Relaxed structures from a DFT study of the Ti-terminated rock-salt TiN(111) / fcc Rh(111) junction

They can include metastable forms and reference structures, such as a clean host or a free molecule. Learned potentials proposed many of the starting structures, and made any amorphous part.

The stack (N28Rh45Ti35), relaxed in r2SCAN under constraints:
108
Lattice="7.9902 0 0 -3.9951 6.9197 0 0 0 34" pbc="T T F"
Ti 0 0 6.5
Ti 5.137 0.989 6.5
Ti 2.283 1.977 6.5
Ti -0.571 2.966 6.5
Ti 4.566 3.954 6.5
Ti 1.712 4.943 6.5
Ti -1.141 5.931 6.5
N 1.712 0.33 7.714
N 6.849 1.318 7.714
N 3.995 2.307 7.714
N 1.141 3.295 7.714
N -1.712 4.284 7.714
N 3.424 5.272 7.714
N 0.571 6.261 7.714
Ti 3.424 0.659 8.929
Ti 0.571 1.648 8.929
Ti 5.707 2.636 8.929
Ti 2.854 3.625 8.929
Ti 0 4.613 8.929
Ti -2.854 5.602 8.929
Ti 2.283 6.59 8.929
N 0 0 10.143
N 5.137 0.989 10.143
N 2.283 1.977 10.143
N -0.571 2.966 10.143
N 4.566 3.954 10.143
N 1.712 4.943 10.143
N -1.141 5.931 10.143
Ti 1.706 0.324 11.374
Ti 6.842 1.323 11.38
Ti 3.99 2.315 11.373
Ti 1.144 3.288 11.376
Ti -1.704 4.284 11.376
Ti 3.423 5.27 11.378
Ti 0.576 6.263 11.376
N 3.425 0.658 12.562
N 0.571 1.647 12.572
N 5.708 2.636 12.572
N 2.852 3.625 12.569
N -0.002 4.613 12.567
N -2.854 5.604 12.566
N 2.282 6.592 12.569
Ti 7.982 -0.001 13.794
Ti 5.134 0.991 13.806
Ti 2.291 1.976 13.795
Ti -0.564 2.966 13.813
Ti 4.569 3.958 13.776
Ti 1.708 4.94 13.78
Ti -1.147 5.932 13.809
N 1.72 0.315 14.994
N 3.999 2.306 15.013
N 1.133 3.264 15.043
N -1.691 4.298 15.02
N 3.414 5.281 15.031
N 0.561 6.266 14.991
N 6.836 1.336 15.054
Ti 3.411 0.659 16.175
Ti 0.579 1.556 16.176
Ti 5.672 2.703 16.165
Ti 2.844 3.631 16.16
Ti 0.064 4.639 16.179
Ti -2.861 5.582 16.191
Ti 2.253 6.6 16.185
Rh 3.197 2.143 18.263
Rh -0.881 4.426 18.347
Rh 4.502 4.396 18.267
Rh 1.866 4.484 18.258
Rh 0.53 6.707 18.292
Rh 3.276 6.743 18.301
Rh -2.123 6.802 18.295
Rh 5.87 2.075 18.407
Rh 0.519 2.209 18.408
Rh 0.549 0.618 20.598
Rh 3.202 0.593 20.597
Rh 5.859 0.559 20.598
Rh -0.822 2.906 20.614
Rh 1.875 2.914 20.586
Rh 4.523 2.882 20.584
Rh -2.151 5.228 20.589
Rh 0.505 5.204 20.585
Rh 3.196 5.209 20.564
Rh 1.862 1.366 22.801
Rh 4.527 1.359 22.799
Rh 7.185 1.359 22.8
Rh 0.528 3.665 22.797
Rh 3.193 3.668 22.791
Rh 5.848 3.671 22.799
Rh -0.807 5.972 22.798
Rh 1.858 5.965 22.796
Rh 4.517 5.977 22.794
Rh 0.527 2.131 24.974
Rh 3.19 2.131 24.974
Rh 5.853 2.131 24.974
Rh -0.805 4.438 24.974
Rh 1.858 4.438 24.974
Rh 4.522 4.438 24.974
Rh -2.137 6.744 24.974
Rh 0.527 6.744 24.974
Rh 3.19 6.744 24.974
Rh 0.527 0.593 27.179
Rh 3.19 0.593 27.179
Rh 5.853 0.593 27.179
Rh -0.805 2.9 27.179
Rh 1.858 2.9 27.179
Rh 4.522 2.9 27.179
Rh -2.137 5.207 27.179
Rh 0.527 5.207 27.179
Rh 3.19 5.207 27.179

The stack (N28Rh45Ti35), relaxed in r2SCAN under constraints:
108
Lattice="7.9902 0 0 -3.9951 6.9197 0 0 0 34" pbc="T T F"
Ti 0 0 6.5
Ti 5.137 0.989 6.5
Ti 2.283 1.977 6.5
Ti -0.571 2.966 6.5
Ti 4.566 3.954 6.5
Ti 1.712 4.943 6.5
Ti -1.141 5.931 6.5
N 1.712 0.33 7.714
N 6.849 1.318 7.714
N 3.995 2.307 7.714
N 1.141 3.295 7.714
N -1.712 4.284 7.714
N 3.424 5.272 7.714
N 0.571 6.261 7.714
Ti 3.424 0.659 8.929
Ti 0.571 1.648 8.929
Ti 5.707 2.636 8.929
Ti 2.854 3.625 8.929
Ti 0 4.613 8.929
Ti -2.854 5.602 8.929
Ti 2.283 6.59 8.929
N 0 0 10.143
N 5.137 0.989 10.143
N 2.283 1.977 10.143
N -0.571 2.966 10.143
N 4.566 3.954 10.143
N 1.712 4.943 10.143
N -1.141 5.931 10.143
Ti 1.717 0.327 11.376
Ti 6.843 1.314 11.375
Ti 3.995 2.312 11.376
Ti 1.136 3.293 11.376
Ti -1.713 4.284 11.382
Ti 3.423 5.28 11.375
Ti 0.578 6.258 11.375
N 3.421 0.658 12.564
N 0.57 1.651 12.564
N 5.705 2.637 12.572
N 2.856 3.623 12.564
N 0 4.611 12.572
N -2.852 5.603 12.572
N 2.282 6.59 12.57
Ti 0.001 0.006 13.779
Ti 5.131 0.987 13.778
Ti 2.283 1.977 13.815
Ti -0.578 2.958 13.804
Ti 4.562 3.964 13.805
Ti 1.717 4.939 13.779
Ti -1.131 5.93 13.805
N 1.725 0.35 14.995
N 6.831 1.334 15.034
N 3.97 2.309 14.995
N 1.151 3.274 14.994
N 3.446 5.279 15.034
N 0.565 6.238 15.035
N -1.713 4.284 15.057
Ti 2.281 6.59 16.148
Ti 3.457 0.667 16.192
Ti 0.561 1.616 16.19
Ti 5.634 2.636 16.175
Ti 2.828 3.648 16.189
Ti 0.034 4.547 16.176
Ti -2.818 5.666 16.174
Rh 2.217 0.449 18.314
Rh 7.617 0.408 18.256
Rh 4.987 0.473 18.253
Rh 3.655 2.696 18.313
Rh 0.991 2.816 18.314
Rh 2.251 5.08 18.255
Rh 6.374 2.758 18.362
Rh 4.908 4.986 18.369
Rh -0.421 5.143 18.363
Rh 0.951 1.24 20.591
Rh 3.604 1.202 20.59
Rh 6.295 1.216 20.571
Rh 2.309 3.518 20.59
Rh 4.962 3.488 20.598
Rh -0.35 3.551 20.598
Rh -1.743 5.838 20.599
Rh 0.954 5.842 20.571
Rh 3.612 5.821 20.573
Rh -0.379 1.988 22.793
Rh 2.288 1.983 22.795
Rh 4.952 1.975 22.795
Rh -1.707 4.29 22.796
Rh 0.963 4.294 22.795
Rh 3.625 4.29 22.793
Rh -3.047 6.6 22.795
Rh -0.378 6.591 22.792
Rh 2.287 6.596 22.784
Rh 2.288 0.447 24.97
Rh 4.951 0.447 24.97
Rh 7.615 0.447 24.97
Rh 0.956 2.753 24.97
Rh 3.62 2.753 24.97
Rh 6.283 2.753 24.97
Rh -0.376 5.06 24.97
Rh 2.288 5.06 24.97
Rh 4.951 5.06 24.97
Rh 0.956 1.216 27.175
Rh 3.62 1.216 27.175
Rh 6.283 1.216 27.175
Rh -0.376 3.522 27.175
Rh 2.288 3.522 27.175
Rh 4.951 3.522 27.175
Rh -1.707 5.829 27.175
Rh 0.956 5.829 27.175
Rh 3.62 5.829 27.175

The stack (N28Rh45Ti35), relaxed in r2SCAN under constraints:
108
Lattice="7.9902 0 0 -3.9951 6.9197 0 0 0 34" pbc="T T F"
Ti 0 0 6.5
Ti 5.137 0.989 6.5
Ti 2.283 1.977 6.5
Ti -0.571 2.966 6.5
Ti 4.566 3.954 6.5
Ti 1.712 4.943 6.5
Ti -1.141 5.931 6.5
N 1.712 0.33 7.714
N 6.849 1.318 7.714
N 3.995 2.307 7.714
N 1.141 3.295 7.714
N -1.712 4.284 7.714
N 3.424 5.272 7.714
N 0.571 6.261 7.714
Ti 3.424 0.659 8.929
Ti 0.571 1.648 8.929
Ti 5.707 2.636 8.929
Ti 2.854 3.625 8.929
Ti 0 4.613 8.929
Ti -2.854 5.602 8.929
Ti 2.283 6.59 8.929
N 0 0 10.143
N 5.137 0.989 10.143
N 2.283 1.977 10.143
N -0.571 2.966 10.143
N 4.566 3.954 10.143
N 1.712 4.943 10.143
N -1.141 5.931 10.143
Ti 1.708 0.323 11.373
Ti 6.842 1.324 11.377
Ti 3.99 2.314 11.374
Ti 1.14 3.287 11.377
Ti -1.705 4.288 11.377
Ti 3.424 5.273 11.379
Ti 0.579 6.261 11.373
N 3.424 0.659 12.56
N 0.57 1.649 12.571
N 5.708 2.636 12.57
N 2.853 3.624 12.568
N -0.001 4.613 12.571
N -2.854 5.602 12.568
N 2.282 6.591 12.568
Ti 7.987 0.002 13.784
Ti 5.137 0.984 13.801
Ti 2.286 1.98 13.8
Ti -0.571 2.967 13.817
Ti 4.569 3.956 13.785
Ti 1.713 4.939 13.786
Ti -1.146 5.934 13.8
N 1.715 0.327 14.994
N 6.827 1.333 15.043
N 3.99 2.304 14.992
N 1.138 3.27 15.046
N -1.688 4.294 15.045
N 3.424 5.271 15.033
N 0.572 6.266 14.992
Ti 3.424 0.658 16.144
Ti 0.556 1.564 16.172
Ti 5.64 2.687 16.172
Ti 2.849 3.625 16.189
Ti 0.077 4.647 16.172
Ti -2.856 5.595 16.187
Ti 2.29 6.593 16.191
Rh 3.463 2.162 18.265
Rh 4.746 4.432 18.282
Rh 2.07 4.545 18.283
Rh -1.872 6.821 18.264
Rh 0.747 6.794 18.265
Rh 3.509 6.803 18.281
Rh 6.14 2.131 18.396
Rh 0.811 2.235 18.405
Rh -0.611 4.484 18.406
Rh -0.522 1.406 20.612
Rh 2.116 1.415 20.579
Rh 4.775 1.412 20.577
Rh -1.907 3.701 20.612
Rh 3.418 3.73 20.584
Rh 0.775 3.751 20.613
Rh -3.211 6.002 20.585
Rh -0.555 6.029 20.579
Rh 2.131 6.046 20.585
Rh 0.788 0.646 22.8
Rh 3.445 0.649 22.789
Rh 6.108 0.652 22.798
Rh -0.552 2.955 22.806
Rh 2.109 2.956 22.799
Rh 4.769 2.951 22.8
Rh -1.883 5.26 22.799
Rh 0.779 5.27 22.8
Rh 3.443 5.262 22.793
Rh 0.78 2.185 24.975
Rh 3.443 2.185 24.975
Rh 6.107 2.185 24.975
Rh -0.552 4.492 24.975
Rh 2.112 4.492 24.975
Rh 4.775 4.492 24.975
Rh -1.883 6.798 24.975
Rh 0.78 6.798 24.975
Rh 3.443 6.798 24.975
Rh -0.552 1.416 27.18
Rh 2.112 1.416 27.18
Rh 4.775 1.416 27.18
Rh -1.883 3.723 27.18
Rh 0.78 3.723 27.18
Rh 3.443 3.723 27.18
Rh -3.215 6.029 27.18
Rh -0.552 6.029 27.18
Rh 2.112 6.029 27.18

The stack (N28Rh45Ti35), relaxed in r2SCAN under constraints:
108
Lattice="7.9902 0 0 -3.9951 6.9197 0 0 0 34" pbc="T T F"
Ti 0 0 6.5
Ti 5.137 0.989 6.5
Ti 2.283 1.977 6.5
Ti -0.571 2.966 6.5
Ti 4.566 3.954 6.5
Ti 1.712 4.943 6.5
Ti -1.141 5.931 6.5
N 1.712 0.33 7.714
N 6.849 1.318 7.714
N 3.995 2.307 7.714
N 1.141 3.295 7.714
N -1.712 4.284 7.714
N 3.424 5.272 7.714
N 0.571 6.261 7.714
Ti 3.424 0.659 8.929
Ti 0.571 1.648 8.929
Ti 5.707 2.636 8.929
Ti 2.854 3.625 8.929
Ti 0 4.613 8.929
Ti -2.854 5.602 8.929
Ti 2.283 6.59 8.929
N 0 0 10.143
N 5.137 0.989 10.143
N 2.283 1.977 10.143
N -0.571 2.966 10.143
N 4.566 3.954 10.143
N 1.712 4.943 10.143
N -1.141 5.931 10.143
Ti 1.72 0.333 11.378
Ti 6.849 1.319 11.379
Ti 4.004 2.307 11.373
Ti 1.138 3.288 11.373
Ti -1.718 4.289 11.378
Ti 3.42 5.279 11.374
Ti 0.568 6.253 11.378
N 3.423 0.659 12.571
N 0.571 1.648 12.568
N 5.707 2.636 12.568
N 2.853 3.625 12.56
N 0 4.614 12.57
N -2.853 5.601 12.57
N 2.282 6.59 12.567
Ti 0.003 0.002 13.784
Ti 5.137 0.985 13.785
Ti 2.278 1.979 13.798
Ti -0.574 2.968 13.783
Ti 4.567 3.949 13.799
Ti 1.715 4.946 13.799
Ti -1.142 5.932 13.817
N 1.735 0.339 15.046
N 6.848 1.318 15.032
N 3.996 2.311 14.992
N 1.143 3.293 14.992
N -1.733 4.298 15.044
N 3.42 5.271 14.99
N 0.567 6.236 15.046
Ti 2.853 3.624 16.141
Ti 3.499 0.692 16.177
Ti 0.569 1.641 16.19
Ti 5.714 2.639 16.192
Ti -0.013 4.533 16.177
Ti -2.921 5.649 16.176
Ti 2.278 6.593 16.191
Rh 4.168 2.845 18.249
Rh 2.895 5.135 18.249
Rh 0.18 0.487 18.276
Rh 5.495 0.596 18.276
Rh -1.061 2.856 18.275
Rh 1.548 2.879 18.251
Rh 2.81 0.54 18.407
Rh -2.421 5.104 18.398
Rh 0.24 5.211 18.405
Rh 0.212 2.053 20.587
Rh 2.859 2.083 20.582
Rh 5.553 2.096 20.587
Rh -1.086 4.37 20.62
Rh 1.55 4.392 20.581
Rh 4.205 4.374 20.578
Rh -2.488 6.666 20.621
Rh 0.202 6.731 20.622
Rh 2.846 6.7 20.586
Rh 0.205 0.537 22.805
Rh 2.864 0.54 22.809
Rh 5.534 0.543 22.806
Rh -1.121 2.844 22.806
Rh 1.538 2.846 22.79
Rh 4.203 2.846 22.789
Rh -2.452 5.147 22.807
Rh 0.211 5.159 22.808
Rh 2.872 5.152 22.788
Rh 1.539 1.308 24.978
Rh 4.203 1.308 24.978
Rh 6.866 1.308 24.978
Rh 0.207 3.615 24.978
Rh 2.871 3.615 24.978
Rh 5.534 3.615 24.978
Rh -1.124 5.922 24.978
Rh 1.539 5.922 24.978
Rh 4.203 5.922 24.978
Rh 0.207 2.077 27.184
Rh 2.871 2.077 27.184
Rh 5.534 2.077 27.184
Rh -1.124 4.384 27.184
Rh 1.539 4.384 27.184
Rh 4.203 4.384 27.184
Rh -2.456 6.69 27.184
Rh 0.207 6.69 27.184
Rh 2.871 6.69 27.184

The stack (N28Rh45Ti35, net moment 8.5 μB), relaxed in r2SCAN under constraints:
108
Lattice="7.9902 0 0 -3.9951 6.9197 0 0 0 34" pbc="T T F"
Ti 0 0 6.5
Ti 5.137 0.989 6.5
Ti 2.283 1.977 6.5
Ti -0.571 2.966 6.5
Ti 4.566 3.954 6.5
Ti 1.712 4.943 6.5
Ti -1.141 5.931 6.5
N 1.712 0.33 7.714
N 6.849 1.318 7.714
N 3.995 2.307 7.714
N 1.141 3.295 7.714
N -1.712 4.284 7.714
N 3.424 5.272 7.714
N 0.571 6.261 7.714
Ti 3.424 0.659 8.929
Ti 0.571 1.648 8.929
Ti 5.707 2.636 8.929
Ti 2.854 3.625 8.929
Ti 0 4.613 8.929
Ti -2.854 5.602 8.929
Ti 2.283 6.59 8.929
N 0 0 10.143
N 5.137 0.989 10.143
N 2.283 1.977 10.143
N -0.571 2.966 10.143
N 4.566 3.954 10.143
N 1.712 4.943 10.143
N -1.141 5.931 10.143
Ti 1.716 0.328 11.378
Ti 6.843 1.314 11.377
Ti 3.995 2.312 11.378
Ti 1.137 3.293 11.378
Ti -1.713 4.284 11.384
Ti 3.423 5.28 11.377
Ti 0.577 6.258 11.377
N 3.422 0.658 12.569
N 0.57 1.651 12.569
N 5.705 2.637 12.577
N 2.856 3.624 12.569
N 0 4.611 12.577
N -2.852 5.604 12.577
N 2.282 6.59 12.575
Ti 0.001 0.007 13.783
Ti 5.13 0.987 13.782
Ti 2.283 1.977 13.819
Ti -0.578 2.958 13.809
Ti 4.561 3.964 13.809
Ti 1.717 4.938 13.784
Ti -1.131 5.93 13.809
N 1.726 0.35 14.998
N 6.831 1.334 15.037
N 3.971 2.309 14.998
N 1.151 3.274 14.998
N 3.446 5.28 15.037
N 0.566 6.238 15.037
N -1.713 4.284 15.06
Ti 3.456 0.668 16.197
Ti 0.561 1.617 16.196
Ti 5.634 2.637 16.181
Ti 2.829 3.648 16.195
Ti 0.034 4.548 16.182
Ti -2.817 5.666 16.18
Ti 2.282 6.59 16.154
Rh 2.216 0.447 18.321
Rh 7.616 0.405 18.263
Rh 4.986 0.471 18.261
Rh 3.655 2.693 18.32
Rh 0.991 2.814 18.321
Rh 2.25 5.078 18.262
Rh 6.374 2.755 18.369
Rh 4.907 4.983 18.375
Rh -0.422 5.14 18.37
Rh 0.95 1.238 20.599
Rh 3.603 1.199 20.598
Rh 6.294 1.214 20.579
Rh -0.351 3.55 20.606
Rh 2.309 3.516 20.598
Rh 4.961 3.485 20.606
Rh -1.744 5.836 20.607
Rh 0.953 5.84 20.579
Rh 3.611 5.819 20.581
Rh -0.38 1.986 22.801
Rh 2.287 1.981 22.803
Rh 4.951 1.973 22.803
Rh -1.708 4.288 22.805
Rh 0.962 4.293 22.804
Rh 3.625 4.288 22.801
Rh -3.048 6.598 22.804
Rh -0.379 6.589 22.801
Rh 2.286 6.594 22.793
Rh 2.287 0.445 24.981
Rh 4.95 0.445 24.981
Rh 7.614 0.445 24.981
Rh 0.955 2.751 24.981
Rh 3.619 2.751 24.981
Rh 6.282 2.751 24.981
Rh -0.376 5.058 24.981
Rh 2.287 5.058 24.981
Rh 4.95 5.058 24.981
Rh 0.955 1.214 27.186
Rh 3.619 1.214 27.186
Rh 6.282 1.214 27.186
Rh -0.376 3.52 27.186
Rh 2.287 3.52 27.186
Rh 4.95 3.52 27.186
Rh -1.708 5.827 27.186
Rh 0.955 5.827 27.186
Rh 3.619 5.827 27.186

The stack (N28Rh45Ti35, net moment 8.5 μB), relaxed in r2SCAN under constraints:
108
Lattice="7.9902 0 0 -3.9951 6.9197 0 0 0 34" pbc="T T F"
Ti 0 0 6.5
Ti 5.137 0.989 6.5
Ti 2.283 1.977 6.5
Ti -0.571 2.966 6.5
Ti 4.566 3.954 6.5
Ti 1.712 4.943 6.5
Ti -1.141 5.931 6.5
N 1.712 0.33 7.714
N 6.849 1.318 7.714
N 3.995 2.307 7.714
N 1.141 3.295 7.714
N -1.712 4.284 7.714
N 3.424 5.272 7.714
N 0.571 6.261 7.714
Ti 3.424 0.659 8.929
Ti 0.571 1.648 8.929
Ti 5.707 2.636 8.929
Ti 2.854 3.625 8.929
Ti 0 4.613 8.929
Ti -2.854 5.602 8.929
Ti 2.283 6.59 8.929
N 0 0 10.143
N 5.137 0.989 10.143
N 2.283 1.977 10.143
N -0.571 2.966 10.143
N 4.566 3.954 10.143
N 1.712 4.943 10.143
N -1.141 5.931 10.143
Ti 1.708 0.328 11.379
Ti 6.847 1.318 11.385
Ti 3.993 2.315 11.377
Ti 1.148 3.292 11.377
Ti -1.708 4.282 11.378
Ti 3.419 5.268 11.377
Ti 0.571 6.266 11.378
N 3.427 0.658 12.569
N 0.571 1.646 12.578
N 5.709 2.638 12.577
N 2.853 3.625 12.575
N -0.003 4.612 12.569
N -2.854 5.605 12.57
N 2.281 6.592 12.577
Ti 5.132 0.998 13.809
Ti 2.288 1.973 13.784
Ti -0.56 2.964 13.81
Ti 4.567 3.96 13.783
Ti 1.706 4.941 13.782
Ti -1.142 5.931 13.819
Ti 3.988 6.913 13.809
N 1.722 0.308 14.997
N 4.016 2.314 15.036
N 1.136 3.272 15.038
N -1.699 4.304 14.999
N 3.407 5.288 15.037
N 0.547 6.263 14.998
N 6.847 1.32 15.06
Ti 3.4 0.681 16.194
Ti 0.605 1.58 16.182
Ti 5.741 2.701 16.179
Ti 2.852 3.625 16.153
Ti 0.034 4.622 16.195
Ti -2.863 5.572 16.196
Ti 2.212 6.591 16.18
Rh 2.837 2.114 18.26
Rh -1.194 4.403 18.32
Rh 1.575 4.428 18.259
Rh 4.206 4.361 18.263
Rh 0.244 6.65 18.318
Rh -2.42 6.77 18.32
Rh 5.494 2.02 18.375
Rh 0.164 2.177 18.372
Rh 2.965 6.711 18.363
Rh 5.546 0.522 20.604
Rh 0.234 0.586 20.604
Rh 2.894 0.552 20.596
Rh -1.158 2.873 20.606
Rh 1.539 2.876 20.577
Rh 4.197 2.855 20.579
Rh -2.46 5.194 20.596
Rh 0.193 5.156 20.595
Rh 2.884 5.17 20.576
Rh 1.547 1.329 22.801
Rh 4.21 1.324 22.798
Rh 6.868 1.324 22.801
Rh 0.207 3.626 22.798
Rh 2.871 3.631 22.789
Rh 5.527 3.635 22.801
Rh -1.123 5.937 22.8
Rh 1.541 5.929 22.8
Rh 4.2 5.942 22.798
Rh 0.208 2.094 24.977
Rh 2.872 2.094 24.977
Rh 5.535 2.094 24.977
Rh -1.123 4.401 24.977
Rh 1.54 4.401 24.977
Rh 4.203 4.401 24.977
Rh -2.455 6.707 24.977
Rh 0.208 6.707 24.977
Rh 2.872 6.707 24.977
Rh 0.208 0.556 27.182
Rh 2.872 0.556 27.182
Rh 5.535 0.556 27.182
Rh -1.123 2.863 27.182
Rh 1.54 2.863 27.182
Rh 4.203 2.863 27.182
Rh -2.455 5.17 27.182
Rh 0.208 5.17 27.182
Rh 2.872 5.17 27.182

One of the parted halves (N28Ti35), relaxed in r2SCAN with the first 28 atoms held:
63
Lattice="7.9902 0 0 -3.9951 6.9197 0 0 0 34" pbc="T T F"
Ti 0 0 6.5
Ti 5.137 0.989 6.5
Ti 2.283 1.977 6.5
Ti -0.571 2.966 6.5
Ti 4.566 3.954 6.5
Ti 1.712 4.943 6.5
Ti -1.141 5.931 6.5
N 1.712 0.33 7.714
N 6.849 1.318 7.714
N 3.995 2.307 7.714
N 1.141 3.295 7.714
N -1.712 4.284 7.714
N 3.424 5.272 7.714
N 0.571 6.261 7.714
Ti 3.424 0.659 8.929
Ti 0.571 1.648 8.929
Ti 5.707 2.636 8.929
Ti 2.854 3.625 8.929
Ti 0 4.613 8.929
Ti -2.854 5.602 8.929
Ti 2.283 6.59 8.929
N 0 0 10.143
N 5.137 0.989 10.143
N 2.283 1.977 10.143
N -0.571 2.966 10.143
N 4.566 3.954 10.143
N 1.712 4.943 10.143
N -1.141 5.931 10.143
Ti 1.712 0.33 11.367
Ti 6.849 1.318 11.367
Ti 3.995 2.307 11.367
Ti 1.142 3.295 11.367
Ti -1.712 4.284 11.367
Ti 3.424 5.273 11.367
Ti 0.571 6.261 11.367
N 3.424 0.659 12.559
N 0.571 1.648 12.559
N 5.707 2.636 12.559
N 2.854 3.625 12.559
N 0 4.613 12.559
N -2.854 5.602 12.559
N 2.283 6.59 12.559
Ti 0 0 13.796
Ti 5.137 0.989 13.796
Ti 2.283 1.977 13.796
Ti -0.571 2.966 13.796
Ti 4.566 3.954 13.796
Ti 1.712 4.943 13.796
Ti -1.141 5.931 13.796
N 1.712 0.329 15.04
N 6.849 1.318 15.04
N 3.995 2.306 15.04
N 1.141 3.295 15.04
N -1.712 4.283 15.04
N 3.424 5.272 15.04
N 0.571 6.26 15.04
Ti 3.424 0.658 16.104
Ti 0.57 1.646 16.104
Ti 5.707 2.635 16.104
Ti 2.853 3.624 16.104
Ti -0.001 4.612 16.104
Ti -2.854 5.6 16.104
Ti 2.282 6.589 16.104

One of the parted halves (N28Ti35, net moment 13 μB), relaxed in r2SCAN with the first 28 atoms held:
63
Lattice="7.9902 0 0 -3.9951 6.9197 0 0 0 34" pbc="T T F"
Ti 0 0 6.5
Ti 5.137 0.989 6.5
Ti 2.283 1.977 6.5
Ti -0.571 2.966 6.5
Ti 4.566 3.954 6.5
Ti 1.712 4.943 6.5
Ti -1.141 5.931 6.5
N 1.712 0.33 7.714
N 6.849 1.318 7.714
N 3.995 2.307 7.714
N 1.141 3.295 7.714
N -1.712 4.284 7.714
N 3.424 5.272 7.714
N 0.571 6.261 7.714
Ti 3.424 0.659 8.929
Ti 0.571 1.648 8.929
Ti 5.707 2.636 8.929
Ti 2.854 3.625 8.929
Ti 0 4.613 8.929
Ti -2.854 5.602 8.929
Ti 2.283 6.59 8.929
N 0 0 10.143
N 5.137 0.989 10.143
N 2.283 1.977 10.143
N -0.571 2.966 10.143
N 4.566 3.954 10.143
N 1.712 4.943 10.143
N -1.141 5.931 10.143
Ti 1.712 0.33 11.364
Ti 6.849 1.318 11.363
Ti 3.995 2.307 11.363
Ti 1.141 3.295 11.363
Ti -1.712 4.284 11.363
Ti 3.424 5.273 11.363
Ti 0.571 6.261 11.363
N 3.424 0.66 12.577
N 0.57 1.648 12.577
N 5.707 2.637 12.577
N 2.853 3.625 12.577
N 0 4.614 12.577
N -2.854 5.602 12.577
N 2.283 6.591 12.577
Ti -0.001 0.001 13.815
Ti 5.136 0.989 13.814
Ti 2.282 1.978 13.815
Ti -0.571 2.966 13.815
Ti 4.565 3.955 13.815
Ti 1.712 4.943 13.815
Ti -1.142 5.932 13.814
N 1.711 0.33 15.037
N 6.848 1.319 15.037
N 3.994 2.307 15.038
N 1.141 3.296 15.037
N -1.713 4.284 15.037
N 3.424 5.273 15.037
N 0.57 6.261 15.037
Ti 3.423 0.659 16.14
Ti 0.57 1.648 16.14
Ti 5.706 2.637 16.139
Ti 2.852 3.625 16.14
Ti -0.002 4.614 16.139
Ti -2.854 5.602 16.139
Ti 2.282 6.591 16.139

One of the parted halves (Rh45), relaxed in r2SCAN with the first 18 atoms held:
45
Lattice="7.9902 0 0 -3.9951 6.9197 0 0 0 34" pbc="T T F"
Rh 0.208 2.094 24.977
Rh 2.872 2.094 24.977
Rh 5.535 2.094 24.977
Rh -1.123 4.401 24.977
Rh 1.54 4.401 24.977
Rh 4.203 4.401 24.977
Rh -2.455 6.707 24.977
Rh 0.208 6.707 24.977
Rh 2.872 6.707 24.977
Rh 0.208 0.556 27.182
Rh 2.872 0.556 27.182
Rh 5.535 0.556 27.182
Rh -1.123 2.863 27.182
Rh 1.54 2.863 27.182
Rh 4.203 2.863 27.182
Rh -2.455 5.17 27.182
Rh 0.208 5.17 27.182
Rh 2.872 5.17 27.182
Rh 0.21 2.099 18.413
Rh 2.872 2.1 18.414
Rh 5.535 2.098 18.413
Rh -1.124 4.406 18.413
Rh 1.54 4.404 18.414
Rh 4.205 4.405 18.413
Rh -2.456 6.71 18.413
Rh 0.21 6.712 18.413
Rh 2.872 6.713 18.413
Rh 0.209 0.559 20.578
Rh 2.872 0.559 20.579
Rh 5.535 0.558 20.578
Rh -1.123 2.865 20.578
Rh 1.54 2.865 20.578
Rh 4.204 2.866 20.578
Rh -2.455 5.172 20.578
Rh 0.209 5.172 20.578
Rh 2.872 5.171 20.579
Rh 1.54 1.327 22.78
Rh 4.204 1.327 22.78
Rh 6.867 1.326 22.78
Rh 0.209 3.633 22.78
Rh 2.872 3.633 22.78
Rh 5.535 3.633 22.78
Rh -1.123 5.939 22.78
Rh 1.54 5.94 22.78
Rh 4.204 5.939 22.78
